Computed properties of Al2Ga2Se3STe2 (Cm)

This crystal was built from Al2Se2Te (I41md; itself a constructed crystal) by replacing 25% of the Se by S in an ordered pattern, then making a 1 + 1 superlattice of Al and Ga (100) planes ({001} on the underlying tetragonal axes).

How was it computed?
VASP relaxed the cell in HSE06, with PBE PAW potentials (Al, S, Ga_d, Se, Te_GW), a 450 eV cutoff, Gaussian smearing of 0.02 eV, 25% exact exchange screened at 0.2 1/Å, and energies, forces and stresses corrected to twice the k-points along each axis by r2SCAN's change. A copy was also relaxed with r2SCAN (VASP).

Computing times, on virtual CPUs of a shared Intel Xeon server
Method | k-points | One run
HSE06 (VASP) | 2×2×2 | not given
r2SCAN (VASP) | 5×5×5 | not given
MS2 (GPAW) | 5×5×5 | 5.9 min on 2 CPUs
MGGAC (VASP) | 5×5×5 | not given
M11 (VASP) | 3×3×3 | not given
One run is the wall time to compute the 10-atom cell from scratch, at fixed geometry with those k-points, plus any analysis of its bands, orbitals and charges, which differs between methods. Semilocal runs correct the energies, forces and stresses of HSE06 (VASP) for a coarse k-mesh, and a single run's time leaves them out.

Spin-orbit coupling is left out of the properties listed below, though the crystal holds Te. The formation energy's elemental references include the S8 molecule. The HSE06 k-mesh is coarse, which can put its gap about 0.05 eV off.

Where are the atoms?
The crystal is monoclinic (Cm). Its primitive cell in extended XYZ format, in Å:
10
Lattice="7.3107 0 -0.0059 0 7.2579 0 -3.5047 3.6289 5.3438" pbc="T T T"
Ga 1.649 7.258 0.008
Ga 5.644 7.258 -0.002
Al 0.065 2.054 2.66
Al 0.065 5.204 2.66
S -1.585 3.629 3.048
Se -0.006 1.814 0.266
Se 1.916 3.629 2.914
Se -0.006 5.444 0.266
Te 0.069 7.258 4.204
Te 3.652 7.258 1.605

What does the calculation predict?
Band gap (eV): HSE06 gives 2.55, r2SCAN gives 2.01
Formation energy (eV/atom): HSE06 gives −0.778, r2SCAN gives −0.782
Volume per atom (Å³): HSE06 gives 28.34, r2SCAN gives 28.19

In HSE06 the gap is indirect; the valence edge is mainly Te p and Se p. M11 typically makes a semiconductor's gap 4.2 eV too wide. The hybrid M11 in the program VASP disagrees on the band gap, giving 6.92 eV.

What is known of its stability?
At 0 K, the machine-learned potential SevenNet-l3i5 finds no imaginary vibration in a supercell of 80 atoms.